Relaxed surfaces of Fe13Ir3 (P4/mmm)

Miller indices refer to the conventional cell with roughly a = 5.8 Å, c = 5.8 Å. A slab's termination, or an adsorbate's site, needn't be the most stable one. Unless it was free, the lattice is the bulk crystal's, which may come from another functional.

A (110) slab (39 Fe and 9 Ir atoms, net moment 119.3 μB), relaxed in r2SCAN with the first 16 atoms held:
48
Lattice="5.8258 0 0 0 8.2725 0 0 0 24.6834" pbc="T T F"
Fe 1.439 0 11.342
Fe 4.386 0 11.342
Fe 0 2.068 11.319
Fe 2.913 2.068 11.319
Fe 1.439 4.136 11.296
Fe 4.386 4.136 11.296
Fe 0 6.204 11.319
Fe 2.913 6.204 11.319
Fe 0 0 13.387
Ir 2.913 0 13.387
Fe 1.439 2.045 13.387
Fe 4.386 2.045 13.387
Ir 0 4.136 13.387
Ir 2.913 4.136 13.387
Fe 1.439 6.227 13.387
Fe 4.386 6.227 13.387
Fe 1.473 0 7.146
Fe 4.353 0 7.146
Fe 2.913 2.081 7.235
Fe 1.405 4.136 7.192
Fe 4.42 4.136 7.192
Fe 2.913 6.191 7.235
Fe 0 2.073 7.251
Fe 0 6.199 7.251
Ir 0 0 9.236
Ir 2.913 0 9.24
Fe 0 4.136 9.248
Ir 2.913 4.136 9.228
Fe 1.439 2.092 9.259
Fe 4.387 2.092 9.259
Fe 1.439 6.18 9.259
Fe 4.387 6.18 9.259
Fe 1.43 0 15.447
Fe 4.396 0 15.447
Fe 0 2.088 15.474
Fe 2.913 2.059 15.462
Fe 1.444 4.136 15.492
Fe 4.382 4.136 15.492
Fe 0 6.185 15.474
Fe 2.913 6.213 15.462
Ir 2.913 0 17.447
Ir 0 0 17.467
Fe 0 4.136 17.5
Ir 2.913 4.136 17.477
Fe 1.443 2.084 17.56
Fe 4.382 2.084 17.56
Fe 1.443 6.188 17.56
Fe 4.382 6.188 17.56

A (101) slab (39 Fe and 9 Ir atoms, net moment 119.8 μB), relaxed in r2SCAN with the first 16 atoms held:
48
Lattice="5.8495 0 0 0 8.2558 0 0 0 24.6637" pbc="T T F"
Fe 0 2.039 11.311
Ir 2.925 2.039 11.311
Fe 1.446 4.102 11.288
Fe 4.403 4.102 11.288
Ir 0 6.167 11.311
Fe 2.925 6.167 11.311
Fe 1.446 8.231 11.335
Fe 4.403 8.231 11.335
Fe 1.446 2.007 13.375
Fe 4.403 2.007 13.375
Fe 0 4.094 13.375
Ir 2.925 4.094 13.375
Fe 1.446 6.182 13.376
Fe 4.403 6.182 13.376
Fe 0 8.222 13.375
Fe 2.925 8.222 13.375
Fe 1.478 4.1 7.149
Fe 4.372 4.1 7.149
Fe 1.432 8.226 7.129
Fe 4.417 8.226 7.129
Fe 2.925 2.05 7.238
Ir 0 2.057 7.223
Ir 2.925 6.158 7.234
Fe 0 6.156 7.265
Ir 2.925 0.002 9.23
Fe 1.434 2.069 9.241
Fe 4.416 2.069 9.241
Fe 0 4.132 9.223
Fe 2.925 4.08 9.227
Fe 1.458 6.148 9.245
Fe 4.391 6.148 9.245
Fe 0 8.213 9.232
Fe 2.925 2.035 15.432
Fe 1.448 8.213 15.408
Fe 4.402 8.213 15.408
Ir 0 2.019 15.468
Fe 1.44 4.089 15.467
Fe 4.41 4.089 15.467
Ir 2.925 6.137 15.457
Fe 0 6.16 15.451
Fe 2.925 4.095 17.429
Ir 2.925 8.206 17.424
Fe 1.518 2.047 17.516
Fe 4.331 2.047 17.516
Fe 0 4.084 17.479
Fe 1.389 6.159 17.523
Fe 4.46 6.159 17.523
Fe 0 8.234 17.473

A (100) slab (26 Fe and 6 Ir atoms, net moment 81.5 μB), relaxed in r2SCAN with the first 16 atoms held:
32
Lattice="5.8258 0 0 0 5.8495 0 0 0 24.5728" pbc="T T F"
Fe 0 0 10.085
Fe 2.913 0 10.085
Ir 0 2.925 10.085
Ir 2.913 2.925 10.085
Fe 1.439 1.446 11.563
Fe 4.386 1.446 11.563
Fe 1.439 4.403 11.563
Fe 4.386 4.403 11.563
Fe 0 0 13.01
Ir 2.913 0 13.01
Fe 0 2.925 13.01
Fe 2.913 2.925 13.01
Fe 1.439 1.446 14.456
Fe 4.386 1.446 14.456
Fe 1.439 4.403 14.456
Fe 4.386 4.403 14.456
Fe 0 0 7.152
Ir 2.913 0 7.193
Fe 2.913 2.925 7.228
Fe 0 2.925 7.251
Fe 1.445 1.428 8.573
Fe 4.381 1.428 8.573
Fe 1.445 4.422 8.573
Fe 4.381 4.422 8.573
Fe 0 0 15.911
Fe 2.913 0 15.91
Ir 0 2.925 16.003
Ir 2.913 2.925 15.996
Fe 1.47 1.305 17.341
Fe 4.356 1.305 17.341
Fe 1.47 4.544 17.341
Fe 4.356 4.544 17.341

A (001) slab (26 Fe and 6 Ir atoms, net moment 82 μB), relaxed in r2SCAN with the first 16 atoms held:
32
Lattice="5.8495 0 0 0 5.8495 0 0 0 24.5322" pbc="T T F"
Ir 0 0 10.073
Fe 2.925 0 10.073
Fe 0 2.925 10.073
Ir 2.925 2.925 10.073
Fe 1.446 1.446 11.546
Fe 4.403 1.446 11.546
Fe 1.446 4.403 11.546
Fe 4.403 4.403 11.546
Fe 0 0 12.986
Fe 2.925 0 12.986
Fe 0 2.925 12.986
Ir 2.925 2.925 12.986
Fe 1.446 1.446 14.425
Fe 4.403 1.446 14.425
Fe 1.446 4.403 14.425
Fe 4.403 4.403 14.425
Fe 0 0 7.212
Fe 2.925 0 7.188
Fe 0 2.925 7.188
Ir 2.925 2.925 7.221
Fe 1.451 1.451 8.558
Fe 4.399 1.451 8.558
Fe 1.451 4.399 8.558
Fe 4.399 4.399 8.558
Fe 2.925 0 15.941
Fe 0 2.925 15.941
Ir 2.925 2.925 15.932
Ir 0 0 15.964
Fe 1.472 1.472 17.323
Fe 4.378 1.472 17.323
Fe 1.472 4.378 17.323
Fe 4.378 4.378 17.323

A (210) slab (52 Fe and 12 Ir atoms, net moment 162.4 μB), relaxed in r2SCAN with the first 24 atoms held:
64
Lattice="5.8258 0 0 0 13.08 0 0 0 24.1372" pbc="T T F"
Fe 0 0 10.437
Fe 2.913 0 10.437
Ir 0 6.54 10.437
Ir 2.913 6.54 10.437
Fe 1.439 1.969 11.07
Fe 4.386 1.969 11.07
Fe 1.439 8.524 11.098
Fe 4.386 8.524 11.098
Fe 0 3.924 11.745
Fe 2.913 3.924 11.745
Fe 0 10.464 11.745
Ir 2.913 10.464 11.745
Fe 1.439 5.879 12.421
Fe 4.386 5.879 12.421
Fe 1.439 12.404 12.392
Fe 4.386 12.404 12.392
Ir 0 1.308 13.053
Ir 2.913 1.308 13.053
Fe 0 7.848 13.053
Fe 2.913 7.848 13.053
Fe 1.439 3.292 13.714
Fe 4.386 3.292 13.714
Fe 1.439 9.817 13.686
Fe 4.386 9.817 13.686
Fe 1.4 3.339 7.279
Fe 4.426 3.339 7.279
Fe 1.465 9.691 7.306
Fe 4.361 9.691 7.306
Fe 0 5.233 7.897
Fe 2.913 5.214 7.886
Ir 0 11.696 7.872
Ir 2.913 11.698 7.886
Fe 1.435 0.645 8.392
Fe 4.391 0.645 8.392
Fe 1.466 7.208 8.405
Fe 4.36 7.208 8.405
Fe 0 2.612 9.125
Ir 2.913 2.582 9.096
Fe 0 9.126 9.151
Fe 2.913 9.131 9.151
Fe 1.443 4.543 9.809
Fe 4.383 4.543 9.809
Fe 1.432 11.12 9.802
Fe 4.393 11.12 9.802
Fe 2.913 11.78 14.347
Fe 0 5.226 14.373
Ir 2.913 5.216 14.378
Fe 0 11.799 14.368
Fe 1.442 0.677 15.042
Fe 4.384 0.677 15.042
Fe 1.44 7.204 14.961
Fe 4.386 7.204 14.961
Fe 0 2.636 15.679
Ir 0 9.185 15.657
Ir 2.913 9.185 15.654
Fe 2.913 2.62 15.777
Fe 1.41 4.626 16.327
Fe 4.416 4.626 16.327
Fe 1.439 11.182 16.321
Fe 4.387 11.182 16.321
Fe 0 6.681 16.799
Fe 2.913 6.686 16.791
Ir 2.913 0.063 16.886
Fe 0 0.191 16.879

A (102) slab (52 Fe and 12 Ir atoms, net moment 162.8 μB), relaxed in r2SCAN with the first 24 atoms held:
64
Lattice="5.8495 0 0 0 13.0694 0 0 0 24.1062" pbc="T T F"
Fe 1.446 3.25 10.442
Fe 4.403 3.25 10.442
Fe 1.446 9.769 10.411
Fe 4.403 9.769 10.411
Fe 0 5.215 11.071
Ir 2.925 5.215 11.071
Fe 0 11.75 11.071
Ir 2.925 11.75 11.071
Fe 1.446 0.661 11.731
Fe 4.403 0.661 11.731
Fe 1.446 7.18 11.701
Fe 4.403 7.18 11.701
Fe 0 2.597 12.375
Fe 2.925 2.597 12.375
Ir 0 9.132 12.375
Fe 2.925 9.132 12.375
Fe 1.446 4.533 13.019
Fe 4.403 4.533 13.019
Fe 1.446 11.083 13.049
Fe 4.403 11.083 13.049
Fe 0 6.514 13.679
Ir 2.925 6.514 13.679
Fe 0 13.048 13.679
Ir 2.925 13.048 13.679
Ir 0 6.523 7.245
Fe 2.925 6.263 7.304
Fe 2.925 12.913 7.317
Fe 0 12.998 7.269
Fe 1.512 1.907 7.789
Fe 4.337 1.907 7.789
Fe 1.485 8.433 7.806
Fe 4.365 8.433 7.806
Fe 0 3.925 8.347
Fe 0 10.428 8.403
Ir 2.925 3.882 8.487
Ir 2.925 10.398 8.453
Fe 1.42 5.876 9.135
Fe 4.43 5.876 9.135
Fe 1.432 12.379 9.105
Fe 4.417 12.379 9.105
Ir 0 1.311 9.746
Fe 2.925 7.807 9.749
Fe 2.925 1.277 9.764
Fe 0 7.859 9.762
Fe 1.442 1.955 14.288
Fe 4.407 1.955 14.288
Fe 1.45 8.5 14.329
Fe 4.4 8.5 14.329
Ir 0 3.935 15.025
Fe 2.925 3.922 14.99
Fe 0 10.443 14.976
Fe 2.925 10.476 14.966
Fe 1.45 5.896 15.723
Fe 4.4 5.896 15.723
Fe 1.422 12.374 15.697
Fe 4.427 12.374 15.697
Ir 2.925 1.311 16.196
Ir 2.925 7.921 16.229
Fe 0 1.309 16.267
Fe 0 7.894 16.271
Fe 1.428 9.856 16.803
Fe 4.421 9.856 16.803
Fe 1.487 3.223 16.873
Fe 4.362 3.223 16.873

A (201) slab (52 Fe and 12 Ir atoms, net moment 162.4 μB), relaxed in r2SCAN with the first 24 atoms held:
64
Lattice="5.8495 0 0 0 13.0376 0 0 0 24.1288" pbc="T T F"
Fe 0 6.498 10.434
Ir 2.925 6.498 10.434
Ir 0 13.016 10.434
Fe 2.925 13.016 10.434
Fe 1.446 4.517 11.094
Fe 4.403 4.517 11.094
Fe 1.446 11.051 11.066
Fe 4.403 11.051 11.066
Fe 0 2.582 11.741
Fe 2.925 2.582 11.741
Fe 0 9.101 11.741
Ir 2.925 9.101 11.741
Fe 1.446 0.647 12.388
Fe 4.403 0.647 12.388
Fe 1.446 7.151 12.417
Fe 4.403 7.151 12.417
Ir 0 5.185 13.048
Fe 2.925 5.185 13.048
Fe 0 11.704 13.048
Ir 2.925 11.704 13.048
Fe 1.446 3.22 13.679
Fe 4.403 3.22 13.679
Fe 1.446 9.724 13.708
Fe 4.403 9.724 13.708
Fe 1.369 3.206 7.26
Fe 4.48 3.206 7.26
Fe 1.507 9.824 7.318
Fe 4.342 9.824 7.318
Fe 2.925 7.85 7.844
Fe 0 1.259 7.859
Ir 2.925 1.317 7.911
Ir 0 7.884 7.87
Fe 1.418 5.863 8.392
Fe 4.432 5.863 8.392
Fe 1.499 12.332 8.422
Fe 4.35 12.332 8.422
Fe 0 3.883 9.132
Ir 2.925 3.943 9.09
Fe 0 10.443 9.134
Fe 2.925 10.405 9.155
Fe 1.452 1.954 9.828
Fe 4.397 1.954 9.828
Fe 1.438 8.475 9.788
Fe 4.412 8.475 9.788
Fe 2.925 7.821 14.348
Fe 0 1.279 14.368
Ir 2.925 1.273 14.365
Fe 0 7.773 14.367
Fe 1.463 5.837 15.004
Fe 4.386 5.837 15.004
Fe 1.452 12.336 15.019
Fe 4.398 12.336 15.019
Ir 2.925 3.834 15.663
Fe 0 3.907 15.686
Ir 0 10.359 15.676
Fe 2.925 10.397 15.729
Fe 1.394 1.894 16.333
Fe 4.456 1.894 16.333
Fe 1.461 8.397 16.309
Fe 4.388 8.397 16.309
Fe 0 6.356 16.839
Fe 0 12.88 16.832
Fe 2.925 12.946 16.828
Ir 2.925 6.478 16.861

A (211) slab (65 Fe and 15 Ir atoms, net moment 201.6 μB), relaxed in r2SCAN with the first 32 atoms held:
80
Lattice="8.2558 0 0 0.0335 10.118 0 0 0 25.0992" pbc="T T F"
Fe 0.042 7.565 10.727
Fe 0.025 2.526 10.78
Fe 4.154 2.487 10.753
Fe 0.034 5.045 10.753
Ir 4.161 5.045 10.753
Fe 4.169 7.603 10.754
Fe 0.05 10.104 10.753
Fe 4.178 10.104 10.753
Ir 2.089 1.67 11.946
Fe 6.217 1.67 11.946
Ir 2.106 6.729 11.946
Fe 6.234 6.729 11.946
Fe 2.138 9.268 11.933
Fe 6.219 9.269 11.934
Fe 2.074 4.191 11.96
Fe 6.249 4.19 11.959
Fe 4.154 0.815 13.113
Fe 0.025 0.853 13.14
Fe 0.034 3.354 13.14
Fe 4.161 3.354 13.14
Fe 0.042 5.855 13.139
Ir 0.05 8.413 13.14
Fe 4.178 8.413 13.14
Fe 4.169 5.894 13.166
Fe 2.074 2.519 14.32
Fe 6.249 2.518 14.319
Fe 2.106 5.038 14.333
Ir 6.234 5.038 14.333
Fe 2.138 7.558 14.346
Fe 6.219 7.559 14.346
Fe 2.123 10.097 14.333
Ir 6.25 10.097 14.333
Fe 6.197 2.627 7.177
Fe 2.092 2.652 7.215
Fe 2.132 7.71 7.206
Fe 6.205 7.667 7.195
Ir 2.103 0.108 7.284
Fe 6.189 0.095 7.346
Ir 2.101 5.194 7.264
Fe 6.232 5.159 7.299
Fe 4.165 1.642 8.331
Ir 8.255 1.676 8.324
Fe 0.055 4.219 8.308
Fe 4.146 4.164 8.272
Fe 4.185 6.706 8.322
Fe 8.273 6.722 8.301
Fe 0.08 9.219 8.311
Fe 4.146 9.222 8.317
Fe 2.068 5.911 9.547
Fe 2.108 0.824 9.574
Fe 6.181 0.826 9.597
Fe 2.095 3.352 9.551
Ir 6.217 3.369 9.556
Fe 6.257 5.905 9.558
Fe 2.108 8.406 9.553
Ir 6.235 8.425 9.551
Ir 4.166 1.649 15.517
Fe 0.03 1.652 15.525
Fe 0.049 4.156 15.47
Fe 4.165 4.206 15.512
Fe 0.047 6.715 15.531
Fe 4.174 6.709 15.531
Fe 4.183 9.205 15.508
Fe 0.056 9.246 15.553
Fe 2.052 0.808 16.773
Fe 6.262 0.866 16.787
Ir 2.117 3.328 16.777
Fe 6.214 3.387 16.762
Fe 2.117 5.877 16.761
Fe 6.206 5.933 16.787
Ir 2.115 8.398 16.779
Fe 6.259 8.452 16.752
Ir 8.259 4.884 17.75
Fe 4.216 9.963 17.739
Fe 4.181 4.881 17.78
Fe 4.212 7.386 17.82
Fe 0.032 9.926 17.823
Fe 0.02 2.321 17.854
Fe 4.198 2.338 17.907
Fe 8.277 7.383 17.853

A (112) slab (65 Fe and 15 Ir atoms, net moment 201.6 μB), relaxed in r2SCAN with the first 32 atoms held:
80
Lattice="8.2725 0 0 0 10.118 0 0 0 25.0782" pbc="T T F"
Fe 0 2.511 10.719
Fe 4.136 2.474 10.746
Ir 0 5.032 10.746
Ir 4.136 5.032 10.746
Fe 4.136 7.59 10.747
Ir 0 10.091 10.746
Fe 4.136 10.091 10.746
Fe 0 7.552 10.773
Fe 2.091 0.801 11.923
Fe 6.182 0.801 11.923
Fe 2.068 3.341 11.937
Fe 6.204 3.341 11.937
Fe 2.068 8.4 11.937
Fe 6.204 8.4 11.937
Fe 2.045 5.88 11.951
Fe 6.227 5.88 11.951
Ir 0 1.65 13.128
Ir 4.136 1.65 13.128
Fe 0 4.208 13.129
Fe 0 6.709 13.128
Ir 4.136 6.709 13.128
Fe 0 9.21 13.127
Fe 4.136 9.247 13.101
Fe 4.136 4.171 13.155
Fe 2.091 2.498 14.333
Fe 6.182 2.498 14.333
Fe 2.068 5.018 14.319
Fe 6.204 5.018 14.319
Fe 2.045 7.538 14.305
Fe 6.227 7.538 14.305
Fe 2.068 10.077 14.319
Fe 6.204 10.077 14.319
Fe 2.059 2.299 7.263
Fe 6.213 2.299 7.263
Fe 2.043 4.876 7.308
Fe 6.23 4.876 7.308
Fe 2.045 7.35 7.26
Fe 6.227 7.35 7.26
Fe 2.067 9.938 7.347
Fe 6.205 9.938 7.347
Fe 4.136 0.83 8.334
Fe 0 0.892 8.316
Ir 4.136 3.344 8.316
Fe 0 3.38 8.321
Fe 0 5.881 8.309
Fe 4.136 5.895 8.29
Ir 0 8.432 8.338
Ir 4.136 8.416 8.314
Fe 2.069 1.642 9.563
Fe 6.203 1.642 9.563
Fe 2.043 4.153 9.555
Fe 6.229 4.153 9.555
Fe 2.069 6.697 9.564
Fe 6.204 6.697 9.564
Fe 2.098 9.235 9.596
Fe 6.175 9.235 9.596
Fe 0 0.798 15.547
Fe 4.136 0.832 15.512
Ir 0 3.321 15.516
Fe 4.136 3.31 15.527
Fe 4.136 5.83 15.513
Fe 0 5.876 15.459
Ir 0 8.392 15.528
Ir 4.136 8.372 15.513
Fe 2.048 1.623 16.756
Fe 6.225 1.623 16.756
Fe 2.103 4.132 16.767
Fe 6.17 4.132 16.767
Fe 2.063 6.683 16.756
Fe 6.209 6.683 16.756
Fe 2.057 9.212 16.789
Fe 6.216 9.212 16.789
Ir 0 5.119 17.739
Fe 0 0.066 17.821
Ir 4.136 0.097 17.791
Ir 4.136 5.123 17.801
Fe 0 2.564 17.901
Fe 4.136 2.595 17.865
Fe 0 7.635 17.896
Fe 4.136 7.651 17.921
